Computed properties of AuIn3P2Te2 (P-4m2)

This crystal was derived from CuIn3P2Te2 (P-4m2; itself a constructed crystal) by replacing Cu by Au.

PBEsol: plane-wave DFT (VASP), gave the structure
HSE06: hybrid DFT (VASP), relaxed for itself
PET-MAD-S 1.6+D3(BJ): machine-learned potential, relaxed for itself
r2SCAN: meta-GGA DFT (VASP), relaxed for itself

Computing times, on virtual CPUs of a shared Intel Xeon server
Method | k-points | One run
PBEsol (VASP) | 6×6×2 | not given
r2SCAN (VASP) | 6×6×2 | not given
TASK (GPAW) | 6×6×2 | 94 s on 2 CPUs
PBE0 (PySCF) | 3×3×1 | not given
HSE06 (VASP) | 5×5×2 | not given
PET-MAD-S 1.6+D3(BJ) | n/a | under 1 s on 1 CPU
One run is the wall time to compute the 8-atom cell from scratch, at fixed geometry with those k-points, plus any analysis of its bands, orbitals and charges, which differs between methods. Semilocal runs correct the energies, forces and stresses of HSE06 (VASP) for a coarse k-mesh, and a single run's time leaves them out.

A machine-learned potential finds that this structure, once disturbed, distorts and gains at least 12 meV per atom. Spin-orbit coupling is left out of the properties listed below, though the crystal holds Te. The formation energy's elemental references include orthorhombic P. The HSE06 k-mesh is coarse, which can put its gap about 0.1 eV off. A review of the runs doubts the band gap from PBE0 (PySCF), as the run may have ended in a false, metastable or unconverged electronic or spin state.

data_AuIn3P2Te2
_symmetry_space_group_name_H-M 'P-4m2'
_symmetry_Int_Tables_number 115
_cell_length_a 4.316
_cell_length_b 4.316
_cell_length_c 12.397
_cell_angle_alpha 90
_cell_angle_beta 90
_cell_angle_gamma 90
loop_
_atom_site_label
_atom_site_fract_x
_atom_site_fract_y
_atom_site_fract_z
P1 0 0.5 0.3861
Au1 0 0 0
In1 0 0 0.5
In2 0.5 0.5 0.2728
Te1 0.5 0 0.1288

At 0 K, PBEsol finds no imaginary vibration at the zone centre, though PET-MAD-S 1.6+D3(BJ) finds a vibration that is very soft or unstable.

Property | PBEsol | HSE06 | PET-MAD-S 1.6+D3(BJ) | r2SCAN
Band gap (eV) | 0.00 | 0.17 | n/a | 0.00
Formation energy (eV/atom) | −0.163 | −0.303 | −0.289 | −0.308
Volume per atom (Å³) | 28.87 | 29.21 | 28.82 | 29.37
Bulk modulus (GPa) | 57 | n/a | n/a | 57
Shear modulus (GPa) | 20 | n/a | n/a | 22
Debye temperature from elasticity (K) | 197 | n/a | n/a | 206

It has no band gap in PBEsol.